Relaxed structures from a DFT study of an adlayer of Me-amd on Co/Si-terminated CoSi(100)

They can include metastable forms and reference structures, such as a clean host or a free molecule. Learned potentials proposed many of the starting structures, and made any amorphous part.

A slab (C12Co48H27N6Si48), relaxed in rev-vdW-DF2 with the first 48 atoms held:
141
Lattice="12.4992 0 0 -3.1248 9.3744 0 0 0 27.5" pbc="T T F"
Co 0 2.219 6
Co 6.25 2.219 6
Co 3.125 5.344 6
Co 9.374 5.344 6
Co 0 8.469 6
Co 6.25 8.469 6
Si 0.983 0 6.055
Si 7.232 0 6.055
Si 4.107 3.125 6.055
Si 10.357 3.125 6.055
Si 0.983 6.25 6.055
Si 7.232 6.25 6.055
Si 4.687 0.58 6.874
Si 10.937 0.58 6.874
Co 2.468 1.562 6.929
Co 8.718 1.562 6.929
Si 1.562 3.704 6.874
Si 7.812 3.704 6.874
Co -0.657 4.687 6.929
Co 5.593 4.687 6.929
Si -1.562 6.829 6.874
Si 4.687 6.829 6.874
Co 2.468 7.812 6.929
Co 8.718 7.812 6.929
Co 4.687 2.468 8.21
Co 10.937 2.468 8.21
Co 1.562 5.593 8.21
Co 7.812 5.593 8.21
Co -1.562 8.718 8.21
Co 4.687 8.718 8.21
Si 0.58 1.562 8.264
Si 6.829 1.562 8.264
Si 3.704 4.687 8.264
Si 9.954 4.687 8.264
Si 0.58 7.812 8.264
Si 6.829 7.812 8.264
Co 5.344 0 9.138
Co 11.594 0 9.138
Si 3.125 0.983 9.084
Si 9.374 0.983 9.084
Co 2.219 3.125 9.138
Co 8.469 3.125 9.138
Si 0 4.107 9.084
Si 6.25 4.107 9.084
Co -0.906 6.25 9.138
Co 5.344 6.25 9.138
Si 3.125 7.232 9.084
Si 9.374 7.232 9.084
Co 0.016 2.216 10.423
Co 6.268 2.227 10.423
Co 3.141 5.341 10.423
Co 9.393 5.352 10.423
Co 0.019 8.477 10.424
Co 6.266 8.466 10.423
Si 0.985 0.009 10.485
Si 4.11 3.133 10.485
Si 10.36 3.109 10.496
Si 0.986 6.235 10.496
Si 7.235 6.258 10.485
Si 4.111 9.359 10.497
Si 4.708 0.571 11.286
Si 10.95 0.555 11.332
Co 8.739 1.511 11.319
Co 2.476 1.563 11.336
Si 1.576 3.68 11.331
Si 7.832 3.695 11.285
Co -0.635 4.636 11.319
Co 5.601 4.687 11.335
Si -1.543 6.821 11.284
Si 4.702 6.805 11.331
Co 2.49 7.761 11.319
Co 8.726 7.813 11.335
Co 4.738 2.493 12.589
Co 10.962 2.45 12.598
Co 1.588 5.575 12.596
Co 7.863 5.618 12.588
Co -1.511 8.743 12.589
Co 4.714 8.699 12.598
Si 0.575 1.536 12.824
Si 6.878 1.538 12.832
Si 3.7 4.66 12.826
Si 10.002 4.663 12.826
Si 0.629 7.789 12.833
Si 6.827 7.785 12.829
Co 8.482 3.079 13.349
Co -0.893 6.205 13.347
Co 2.233 9.328 13.35
Si 3.25 0.901 13.436
Si 6.373 4.024 13.434
Si 9.498 7.151 13.435
Co 5.363 6.121 13.549
Si 9.458 0.896 13.607
Co 2.235 2.996 13.55
Si 0.083 4.022 13.606
Si 3.208 7.142 13.602
Co 8.486 9.246 13.55
N 9.329 0.728 15.448
H 7.269 1.054 15.45
N -0.053 3.853 15.445
H 10.406 4.292 15.441
N 3.081 6.98 15.44
N 11.564 0.125 15.467
H 4.263 3.08 15.505
N 2.179 3.243 15.466
H 7.371 5.992 15.5
N 5.319 6.388 15.464
H 1 7.117 15.456
H -1.983 9.275 15.496
C 10.464 0.441 16.133
C 1.077 3.552 16.131
C 4.224 6.727 16.126
C 8.094 1.002 16.174
C 3.422 3.028 16.208
C -1.285 4.137 16.17
C 6.556 6.158 16.213
C 1.837 7.221 16.162
C -2.817 9.275 16.207
H 1.789 8.236 16.599
H 3.445 2.024 16.677
H 8.129 1.964 16.718
H 9.679 8.29 16.714
H 10.917 3.292 16.815
H -1.209 5.047 16.792
H 6.834 7.025 16.839
H 7.856 0.199 16.89
H 6.481 5.262 16.857
H 0.503 0.688 16.954
H 3.587 3.792 16.987
H 1.689 6.482 16.967
C 10.406 0.484 17.641
C 1.015 3.573 17.639
C 4.186 6.824 17.632
H 10.108 1.483 17.997
H 0.167 2.968 17.993
H 0.849 4.596 18.016
H 3.609 7.701 17.959
H 6.52 9.156 18.012
H 11.36 0.216 18.102
H 1.925 3.177 18.098
H 3.691 5.936 18.061
H 5.188 6.883 18.066

A slab (C12Co48H27N6Si48), relaxed in rev-vdW-DF2 with the first 48 atoms held:
141
Lattice="12.4992 0 0 -3.1248 9.3744 0 0 0 27.5" pbc="T T F"
Co 0 2.219 6
Co 6.25 2.219 6
Co 3.125 5.344 6
Co 9.374 5.344 6
Co 0 8.469 6
Co 6.25 8.469 6
Si 0.983 0 6.055
Si 7.232 0 6.055
Si 4.107 3.125 6.055
Si 10.357 3.125 6.055
Si 0.983 6.25 6.055
Si 7.232 6.25 6.055
Si 4.687 0.58 6.874
Si 10.937 0.58 6.874
Co 2.468 1.562 6.929
Co 8.718 1.562 6.929
Si 1.562 3.704 6.874
Si 7.812 3.704 6.874
Co -0.657 4.687 6.929
Co 5.593 4.687 6.929
Si -1.562 6.829 6.874
Si 4.687 6.829 6.874
Co 2.468 7.812 6.929
Co 8.718 7.812 6.929
Co 4.687 2.468 8.21
Co 10.937 2.468 8.21
Co 1.562 5.593 8.21
Co 7.812 5.593 8.21
Co -1.562 8.718 8.21
Co 4.687 8.718 8.21
Si 0.58 1.562 8.264
Si 6.829 1.562 8.264
Si 3.704 4.687 8.264
Si 9.954 4.687 8.264
Si 0.58 7.812 8.264
Si 6.829 7.812 8.264
Co 5.344 0 9.138
Co 11.594 0 9.138
Si 3.125 0.983 9.084
Si 9.374 0.983 9.084
Co 2.219 3.125 9.138
Co 8.469 3.125 9.138
Si 0 4.107 9.084
Si 6.25 4.107 9.084
Co -0.906 6.25 9.138
Co 5.344 6.25 9.138
Si 3.125 7.232 9.084
Si 9.374 7.232 9.084
Co 0.016 2.216 10.422
Co 6.268 2.227 10.424
Co 3.14 5.341 10.422
Co 9.393 5.352 10.424
Co 0.018 8.477 10.424
Co 6.265 8.466 10.422
Si 0.985 0.008 10.486
Si 4.11 3.132 10.486
Si 10.36 3.109 10.496
Si 0.985 6.234 10.496
Si 7.234 6.257 10.486
Si 4.11 9.359 10.496
Si 4.707 0.57 11.285
Si 10.95 0.554 11.331
Co 8.738 1.511 11.319
Co 2.475 1.562 11.336
Si 1.576 3.679 11.331
Si 7.832 3.695 11.285
Co -0.636 4.636 11.319
Co 5.6 4.687 11.336
Si -1.542 6.819 11.285
Si 4.701 6.804 11.331
Co 2.488 7.76 11.319
Co 8.725 7.811 11.336
Co 10.961 2.449 12.596
Co 4.736 2.491 12.589
Co 1.587 5.573 12.596
Co 7.861 5.616 12.589
Co -1.513 8.74 12.589
Co 4.712 8.698 12.596
Si 0.576 1.534 12.83
Si 6.877 1.537 12.836
Si 3.701 4.659 12.83
Si 10.001 4.662 12.835
Si 0.627 7.787 12.835
Si 6.826 7.784 12.83
Co 8.48 3.078 13.349
Co -0.894 6.202 13.349
Co 2.23 9.327 13.349
Si 3.245 0.898 13.435
Si 6.37 4.022 13.435
Si 9.495 7.147 13.435
Co 2.238 2.994 13.547
Co 5.362 6.119 13.547
Co 8.487 9.244 13.547
Si 9.456 0.89 13.6
Si 0.082 4.015 13.6
Si 3.207 7.14 13.6
N 9.341 0.762 15.443
N -0.034 3.887 15.443
N 3.091 7.012 15.443
N 11.576 0.162 15.457
H 7.256 0.832 15.466
H 4.225 2.761 15.531
N 2.201 3.286 15.457
H 10.381 3.956 15.465
H 7.35 5.887 15.53
N 5.326 6.412 15.457
H 1.007 7.08 15.466
H -2.025 9.011 15.53
C 10.494 0.54 16.121
C 1.119 3.664 16.12
C 4.244 6.79 16.12
C 8.092 0.997 16.163
C 3.439 3.096 16.216
C -1.282 4.122 16.162
C 6.564 6.22 16.216
C 1.842 7.247 16.163
C -2.811 9.344 16.216
H 8.01 2.03 16.547
H -1.365 5.156 16.546
H 1.76 8.281 16.546
H 0.66 0.91 16.683
H 3.785 4.037 16.681
H 6.91 7.161 16.683
H 7.972 0.293 17.001
H 3.32 2.332 17.007
H 11.097 3.419 17.001
H 6.445 5.456 17.007
H 1.723 6.545 17.002
H 9.569 8.58 17.007
C 10.523 0.722 17.619
C 1.149 3.847 17.619
C 4.273 6.972 17.619
H 11.474 1.166 17.94
H 2.099 4.292 17.94
H 5.225 7.412 17.941
H 9.707 1.364 17.967
H 0.332 4.489 17.967
H 3.459 7.619 17.966
H 1.061 2.876 18.137
H 4.18 6.002 18.137
H 7.311 9.125 18.137

A slab (C12Co48H27N6Si48), relaxed in rev-vdW-DF2 with the first 48 atoms held:
141
Lattice="12.4992 0 0 -3.1248 9.3744 0 0 0 27.5" pbc="T T F"
Co 0 2.219 6
Co 6.25 2.219 6
Co 3.125 5.344 6
Co 9.374 5.344 6
Co 0 8.469 6
Co 6.25 8.469 6
Si 0.983 0 6.055
Si 7.232 0 6.055
Si 4.107 3.125 6.055
Si 10.357 3.125 6.055
Si 0.983 6.25 6.055
Si 7.232 6.25 6.055
Si 4.687 0.58 6.874
Si 10.937 0.58 6.874
Co 2.468 1.562 6.929
Co 8.718 1.562 6.929
Si 1.562 3.704 6.874
Si 7.812 3.704 6.874
Co -0.657 4.687 6.929
Co 5.593 4.687 6.929
Si -1.562 6.829 6.874
Si 4.687 6.829 6.874
Co 2.468 7.812 6.929
Co 8.718 7.812 6.929
Co 4.687 2.468 8.21
Co 10.937 2.468 8.21
Co 1.562 5.593 8.21
Co 7.812 5.593 8.21
Co -1.562 8.718 8.21
Co 4.687 8.718 8.21
Si 0.58 1.562 8.264
Si 6.829 1.562 8.264
Si 3.704 4.687 8.264
Si 9.954 4.687 8.264
Si 0.58 7.812 8.264
Si 6.829 7.812 8.264
Co 5.344 0 9.138
Co 11.594 0 9.138
Si 3.125 0.983 9.084
Si 9.374 0.983 9.084
Co 2.219 3.125 9.138
Co 8.469 3.125 9.138
Si 0 4.107 9.084
Si 6.25 4.107 9.084
Co -0.906 6.25 9.138
Co 5.344 6.25 9.138
Si 3.125 7.232 9.084
Si 9.374 7.232 9.084
Co 0.018 2.227 10.424
Co 6.265 2.216 10.422
Co 9.39 5.34 10.422
Co 3.143 5.352 10.424
Co 0.016 8.465 10.422
Co 6.268 8.476 10.424
Si 7.234 0.007 10.486
Si 4.11 3.109 10.496
Si 10.359 3.132 10.486
Si 7.235 6.234 10.496
Si 0.985 6.257 10.486
Si -2.14 9.359 10.496
Si 4.7 0.554 11.331
Si 10.957 0.569 11.285
Co 2.489 1.51 11.319
Co 8.725 1.561 11.336
Si 1.582 3.694 11.285
Si 7.825 3.679 11.331
Co 5.613 4.635 11.32
Co -0.649 4.686 11.335
Si -1.549 6.803 11.331
Si 4.707 6.819 11.285
Co 2.475 7.811 11.336
Co 8.738 7.76 11.319
Co 4.712 2.448 12.597
Co 10.986 2.49 12.589
Co 1.611 5.615 12.589
Co 7.837 5.573 12.597
Co -1.538 8.698 12.597
Co 4.736 8.74 12.589
Si 0.627 1.536 12.834
Si 6.826 1.533 12.829
Si 3.752 4.661 12.835
Si 9.95 4.658 12.829
Si 0.576 7.783 12.829
Si 6.877 7.786 12.834
Co 2.231 3.077 13.35
Co 5.356 6.201 13.35
Co 8.48 9.326 13.35
Si 9.495 0.896 13.435
Si 0.121 4.021 13.435
Si 3.246 7.147 13.435
Co 8.487 2.993 13.546
Co -0.887 6.118 13.546
Co 2.237 9.243 13.547
Si 3.206 0.89 13.602
Si 6.332 4.015 13.603
Si 9.457 7.14 13.602
N 3.087 0.755 15.445
N 6.215 3.88 15.446
N 9.339 7.004 15.445
N 5.323 0.153 15.457
H 1.004 0.849 15.456
H 10.481 2.783 15.526
N 8.45 3.277 15.456
H 4.132 3.977 15.457
H 1.107 5.91 15.526
N -0.925 6.403 15.456
H 7.256 7.097 15.456
H 4.231 9.042 15.526
C 4.239 0.523 16.123
C 7.367 3.648 16.123
C -2.008 6.773 16.122
C 1.837 0.986 16.162
C 9.685 3.08 16.217
C 4.965 4.111 16.164
C 0.31 6.204 16.217
C 8.089 7.235 16.162
C 3.432 9.328 16.218
H 1.765 2.01 16.574
H 4.895 5.134 16.577
H 8.016 8.259 16.573
H 6.878 0.876 16.734
H 10.012 4.008 16.721
H 0.635 7.131 16.724
H 1.701 0.261 16.98
H 9.572 2.286 16.98
H 4.828 3.385 16.98
H 0.197 5.408 16.977
H 7.953 6.511 16.981
H 3.321 8.524 16.971
C 4.272 0.686 17.623
C 7.403 3.811 17.623
C -1.974 6.935 17.623
H 5.192 1.195 17.939
H 8.32 4.326 17.936
H -1.055 7.447 17.937
H 3.417 1.261 17.994
H 6.545 4.379 17.996
H 9.669 7.508 17.994
H 7.408 2.828 18.125
H -1.975 5.952 18.125
H 1.145 9.077 18.125

A slab (C12Co48H27N6Si48), relaxed in rev-vdW-DF2 with the first 48 atoms held:
141
Lattice="12.4992 0 0 -3.1248 9.3744 0 0 0 27.5" pbc="T T F"
Co 0 2.219 6
Co 6.25 2.219 6
Co 3.125 5.344 6
Co 9.374 5.344 6
Co 0 8.469 6
Co 6.25 8.469 6
Si 0.983 0 6.055
Si 7.232 0 6.055
Si 4.107 3.125 6.055
Si 10.357 3.125 6.055
Si 0.983 6.25 6.055
Si 7.232 6.25 6.055
Si 4.687 0.58 6.874
Si 10.937 0.58 6.874
Co 2.468 1.562 6.929
Co 8.718 1.562 6.929
Si 1.562 3.704 6.874
Si 7.812 3.704 6.874
Co -0.657 4.687 6.929
Co 5.593 4.687 6.929
Si -1.562 6.829 6.874
Si 4.687 6.829 6.874
Co 2.468 7.812 6.929
Co 8.718 7.812 6.929
Co 4.687 2.468 8.21
Co 10.937 2.468 8.21
Co 1.562 5.593 8.21
Co 7.812 5.593 8.21
Co -1.562 8.718 8.21
Co 4.687 8.718 8.21
Si 0.58 1.562 8.264
Si 6.829 1.562 8.264
Si 3.704 4.687 8.264
Si 9.954 4.687 8.264
Si 0.58 7.812 8.264
Si 6.829 7.812 8.264
Co 5.344 0 9.138
Co 11.594 0 9.138
Si 3.125 0.983 9.084
Si 9.374 0.983 9.084
Co 2.219 3.125 9.138
Co 8.469 3.125 9.138
Si 0 4.107 9.084
Si 6.25 4.107 9.084
Co -0.906 6.25 9.138
Co 5.344 6.25 9.138
Si 3.125 7.232 9.084
Si 9.374 7.232 9.084
Co 0.02 2.213 10.422
Co 6.26 2.231 10.426
Co 3.145 5.338 10.422
Co 9.384 5.355 10.426
Co 0.01 8.48 10.426
Co 6.27 8.463 10.422
Si 4.109 3.122 10.506
Si 10.36 3.117 10.48
Si 0.985 6.242 10.48
Si 7.234 6.247 10.506
Si -2.141 9.372 10.506
Si 4.11 9.367 10.48
Si 4.689 0.567 11.298
Si 10.965 0.555 11.323
Co 8.732 1.53 11.286
Si 1.59 3.68 11.323
Si 7.814 3.691 11.298
Co -0.642 4.655 11.286
Si -1.56 6.816 11.298
Si 4.715 6.805 11.323
Co 2.483 7.78 11.286
Co 2.48 1.54 11.364
Co 5.605 4.665 11.364
Co 8.73 7.79 11.364
Co 4.718 2.441 12.615
Co 11.001 2.491 12.589
Co 1.626 5.615 12.589
Co 7.843 5.566 12.616
Co -1.531 8.691 12.615
Co 4.751 8.74 12.589
Si 0.605 1.494 12.817
Si 6.857 1.587 12.832
Si 3.73 4.618 12.817
Si 9.982 4.712 12.832
Si 6.855 7.743 12.817
Si 0.607 7.837 12.832
Si 9.454 0.953 13.408
Co 8.513 3.068 13.367
Si 0.079 4.077 13.408
Co -0.862 6.193 13.367
Si 3.204 7.202 13.408
Co 2.263 9.318 13.367
Co 2.204 3.023 13.532
Co 5.329 6.148 13.532
Co 8.453 9.273 13.532
Si 3.223 0.901 13.644
Si 6.347 4.026 13.644
Si 9.472 7.151 13.644
N 2.902 0.757 15.469
H 6.635 1.886 15.482
N 2.311 2.99 15.466
N 6.027 3.881 15.469
H 9.764 5.012 15.484
N 5.435 6.115 15.466
N 9.152 7.006 15.469
H 0.39 8.137 15.484
N 8.56 9.239 15.466
H 11.621 1.951 15.554
H 2.253 5.077 15.556
H 5.367 8.2 15.555
C 2.533 1.873 16.141
C 5.657 4.998 16.141
C 8.782 8.123 16.142
C 11.411 1.093 16.207
C 6.261 2.636 16.192
C 2.039 4.218 16.207
C 9.386 5.762 16.192
C 5.161 7.341 16.207
C 0.011 8.886 16.192
H 10.344 1.163 16.498
H 0.971 4.292 16.494
H 4.094 7.409 16.502
H 5.329 2.235 16.629
H 8.454 5.359 16.627
H -0.921 8.484 16.626
H 7.016 2.75 16.989
H 10.139 5.877 16.992
H 0.763 9.002 16.992
H 12.031 1.187 17.114
H 2.657 4.31 17.116
H 5.783 7.437 17.113
C 2.391 1.815 17.644
C 5.518 4.941 17.644
C 8.642 8.064 17.644
H 2.069 0.819 17.971
H 1.658 2.547 18.002
H 5.209 3.943 17.975
H 4.776 5.665 18
H 8.319 7.069 17.971
H 7.911 8.798 18.003
H 3.352 2.027 18.146
H 6.475 5.168 18.145
H 9.603 8.274 18.145

A slab (C16Co48H36N8Si48), relaxed in rev-vdW-DF2 with the first 48 atoms held:
156
Lattice="12.4992 0 0 -3.1248 9.3744 0 0 0 27.5" pbc="T T F"
Co 0 2.219 6
Co 6.25 2.219 6
Co 3.125 5.344 6
Co 9.374 5.344 6
Co 0 8.469 6
Co 6.25 8.469 6
Si 0.983 0 6.055
Si 7.232 0 6.055
Si 4.107 3.125 6.055
Si 10.357 3.125 6.055
Si 0.983 6.25 6.055
Si 7.232 6.25 6.055
Si 4.687 0.58 6.874
Si 10.937 0.58 6.874
Co 2.468 1.562 6.929
Co 8.718 1.562 6.929
Si 1.562 3.704 6.874
Si 7.812 3.704 6.874
Co -0.657 4.687 6.929
Co 5.593 4.687 6.929
Si -1.562 6.829 6.874
Si 4.687 6.829 6.874
Co 2.468 7.812 6.929
Co 8.718 7.812 6.929
Co 4.687 2.468 8.21
Co 10.937 2.468 8.21
Co 1.562 5.593 8.21
Co 7.812 5.593 8.21
Co -1.562 8.718 8.21
Co 4.687 8.718 8.21
Si 0.58 1.562 8.264
Si 6.829 1.562 8.264
Si 3.704 4.687 8.264
Si 9.954 4.687 8.264
Si 0.58 7.812 8.264
Si 6.829 7.812 8.264
Co 5.344 0 9.138
Co 11.594 0 9.138
Si 3.125 0.983 9.084
Si 9.374 0.983 9.084
Co 2.219 3.125 9.138
Co 8.469 3.125 9.138
Si 0 4.107 9.084
Si 6.25 4.107 9.084
Co -0.906 6.25 9.138
Co 5.344 6.25 9.138
Si 3.125 7.232 9.084
Si 9.374 7.232 9.084
Co 0.013 2.205 10.422
Co 6.268 2.235 10.422
Co 9.382 5.347 10.435
Co 3.151 5.356 10.418
Co 0.02 8.465 10.415
Co 6.263 8.479 10.427
Si 4.113 3.121 10.487
Si 10.356 3.117 10.476
Si 7.233 6.247 10.502
Si 0.991 6.256 10.479
Si -2.137 9.359 10.489
Si 4.105 9.369 10.493
Si 10.964 0.548 11.328
Si 4.704 0.555 11.319
Co 2.489 1.504 11.32
Co 8.711 1.566 11.33
Si 1.58 3.679 11.27
Si 7.825 3.691 11.34
Co -0.64 4.646 11.295
Si -1.552 6.803 11.299
Si 4.707 6.811 11.329
Co 8.728 7.789 11.346
Co 5.605 4.674 11.356
Co 2.48 7.798 11.351
Co 4.703 2.46 12.574
Co 10.968 2.468 12.581
Co 1.619 5.591 12.56
Co 7.829 5.577 12.62
Co -1.513 8.692 12.587
Co 4.702 8.707 12.606
Si 0.59 1.48 12.806
Si 6.833 1.553 12.804
Si 3.738 4.663 12.83
Si 9.952 4.667 12.806
Si 0.61 7.799 12.835
Si 6.844 7.759 12.816
Co 2.21 3.053 13.337
Si 9.434 0.905 13.417
Si 0.115 3.998 13.402
Co -0.851 6.124 13.374
Co 5.364 6.159 13.503
Co 8.45 9.239 13.539
Co 2.255 9.28 13.5
Si 3.239 0.896 13.593
Co 8.493 3.025 13.559
Si 6.301 3.983 13.62
Si 3.188 7.095 13.605
Si 9.507 7.163 13.594
H -1.168 5.835 15.255
H 1.011 6.194 15.303
N 5.388 0.187 15.415
N 3.136 0.711 15.44
H 4.05 3.631 15.355
N 6.13 3.616 15.441
N 5.303 6.456 15.426
N 3.022 6.623 15.406
N 9.71 7.172 15.442
H 1.166 1.378 15.499
N 8.422 3.419 15.475
N 8.576 9.174 15.492
H 11.127 1.772 15.645
H 10.49 3.704 15.575
H 7.375 6.261 15.567
H 7.176 1.225 15.704
H 4.233 8.861 15.672
C -1.495 6.694 15.908
H -0.739 7.493 15.865
C 6.704 0.288 16.035
C 4.289 0.433 16.108
C 7.277 3.53 16.137
C 4.847 3.554 16.112
C 1.767 6.362 16.079
C 4.178 6.602 16.1
C 9.153 8.192 16.149
C 2.018 1.282 16.182
C 9.624 3.702 16.248
C 6.539 6.644 16.162
C 11.077 0.865 16.253
H 6.712 7.717 16.346
H 10.004 0.656 16.441
H 2.255 2.291 16.573
H 4.726 2.595 16.628
H 9.557 4.697 16.718
H 1.821 5.44 16.687
H 1.432 7.195 16.721
H 4.707 4.361 16.843
H -1.515 6.268 16.928
H 1.712 0.65 17.028
H 6.687 0.281 17.137
H 9.801 2.964 17.05
H 6.532 6.132 17.14
H 11.573 1.061 17.219
C 4.211 0.357 17.618
C 7.272 3.542 17.646
C 4.168 6.809 17.598
C 9.169 8.105 17.659
H 4.824 7.652 17.865
H 0.284 9.028 17.896
H 7.84 2.682 18.035
H 7.761 4.449 18.035
H 3.159 7.031 17.962
H 9.364 7.073 17.977
H 3.957 1.323 18.081
H 6.258 3.499 18.057
H 4.541 5.929 18.145
H 8.198 8.409 18.074
H -2.564 8.749 18.121
H 2.016 9.371 18.066

A slab (C16Co48H36N8Si48), relaxed in rev-vdW-DF2 with the first 48 atoms held:
156
Lattice="12.4992 0 0 -3.1248 9.3744 0 0 0 27.5" pbc="T T F"
Co 0 2.219 6
Co 6.25 2.219 6
Co 3.125 5.344 6
Co 9.374 5.344 6
Co 0 8.469 6
Co 6.25 8.469 6
Si 0.983 0 6.055
Si 7.232 0 6.055
Si 4.107 3.125 6.055
Si 10.357 3.125 6.055
Si 0.983 6.25 6.055
Si 7.232 6.25 6.055
Si 4.687 0.58 6.874
Si 10.937 0.58 6.874
Co 2.468 1.562 6.929
Co 8.718 1.562 6.929
Si 1.562 3.704 6.874
Si 7.812 3.704 6.874
Co -0.657 4.687 6.929
Co 5.593 4.687 6.929
Si -1.562 6.829 6.874
Si 4.687 6.829 6.874
Co 2.468 7.812 6.929
Co 8.718 7.812 6.929
Co 4.687 2.468 8.21
Co 10.937 2.468 8.21
Co 1.562 5.593 8.21
Co 7.812 5.593 8.21
Co -1.562 8.718 8.21
Co 4.687 8.718 8.21
Si 0.58 1.562 8.264
Si 6.829 1.562 8.264
Si 3.704 4.687 8.264
Si 9.954 4.687 8.264
Si 0.58 7.812 8.264
Si 6.829 7.812 8.264
Co 5.344 0 9.138
Co 11.594 0 9.138
Si 3.125 0.983 9.084
Si 9.374 0.983 9.084
Co 2.219 3.125 9.138
Co 8.469 3.125 9.138
Si 0 4.107 9.084
Si 6.25 4.107 9.084
Co -0.906 6.25 9.138
Co 5.344 6.25 9.138
Si 3.125 7.232 9.084
Si 9.374 7.232 9.084
Co 0.013 2.204 10.422
Co 6.269 2.234 10.422
Co 9.383 5.346 10.435
Co 3.151 5.356 10.418
Co 0.021 8.464 10.415
Co 6.263 8.479 10.427
Si 4.114 3.121 10.487
Si 10.356 3.116 10.476
Si 7.233 6.246 10.502
Si 0.992 6.255 10.479
Si -2.137 9.358 10.489
Si 4.106 9.368 10.493
Si 10.964 0.547 11.328
Si 4.704 0.554 11.32
Co 2.49 1.503 11.32
Co 8.712 1.565 11.33
Si 1.58 3.678 11.27
Si 7.825 3.69 11.339
Co -0.639 4.645 11.296
Si -1.552 6.802 11.299
Si 4.707 6.81 11.33
Co 8.728 7.788 11.346
Co 5.605 4.673 11.356
Co 2.48 7.797 11.352
Co 4.704 2.459 12.575
Co 10.968 2.467 12.581
Co 1.619 5.59 12.56
Co 7.829 5.577 12.62
Co -1.512 8.691 12.586
Co 4.702 8.706 12.606
Si 0.59 1.479 12.806
Si 6.834 1.551 12.805
Si 3.738 4.662 12.83
Si 9.953 4.666 12.805
Si 0.61 7.798 12.835
Si 6.844 7.758 12.816
Co 2.21 3.052 13.337
Si 9.435 0.904 13.418
Si 0.116 3.997 13.402
Co -0.85 6.122 13.375
Co 5.366 6.157 13.502
Co 8.451 9.238 13.54
Co 2.256 9.278 13.5
Si 3.24 0.894 13.593
Co 8.494 3.024 13.558
Si 6.302 3.982 13.62
Si 3.189 7.093 13.607
Si 9.507 7.161 13.591
H -1.166 5.826 15.245
H 1.016 6.183 15.305
N 5.387 0.182 15.415
N 3.135 0.708 15.441
H 4.053 3.619 15.356
N 6.133 3.613 15.441
N 5.307 6.452 15.425
N 3.025 6.619 15.407
N 9.714 7.166 15.438
H 1.169 1.385 15.501
N 8.425 3.417 15.473
N 8.582 9.168 15.494
H 10.493 3.698 15.572
H 7.379 6.256 15.565
H 7.176 1.22 15.704
H 11.142 1.769 15.656
H 4.232 8.856 15.679
H -0.731 7.488 15.848
C -1.487 6.689 15.896
C 6.702 0.284 16.037
C 4.288 0.426 16.108
C 4.85 3.546 16.113
C 7.281 3.527 16.136
C 1.772 6.352 16.08
C 4.182 6.597 16.1
C 9.16 8.186 16.148
C 2.02 1.282 16.184
C 9.628 3.698 16.246
C 6.544 6.639 16.161
C 11.082 0.857 16.257
H 6.716 7.712 16.346
H 10.005 0.653 16.431
H 2.263 2.288 16.579
H 4.734 2.588 16.63
H 9.563 4.693 16.716
H 1.83 5.431 16.688
H 1.434 7.184 16.723
H 4.707 4.354 16.842
H -1.5 6.264 16.917
H 1.71 0.65 17.027
H 9.803 2.959 17.048
H 6.683 0.283 17.139
H 6.537 6.125 17.138
H 11.568 1.043 17.23
C 4.21 0.344 17.618
C 7.276 3.538 17.646
C 4.173 6.803 17.598
C 9.178 8.097 17.659
H 4.827 7.647 17.865
H 0.27 9.029 17.894
H 7.841 2.676 18.034
H 7.769 4.443 18.035
H 3.165 7.021 17.965
H 9.398 7.07 17.975
H 3.976 1.312 18.087
H 6.263 3.499 18.056
H 4.551 5.923 18.144
H 8.199 8.376 18.072
H -2.573 8.76 18.122
H 2.009 9.336 18.061
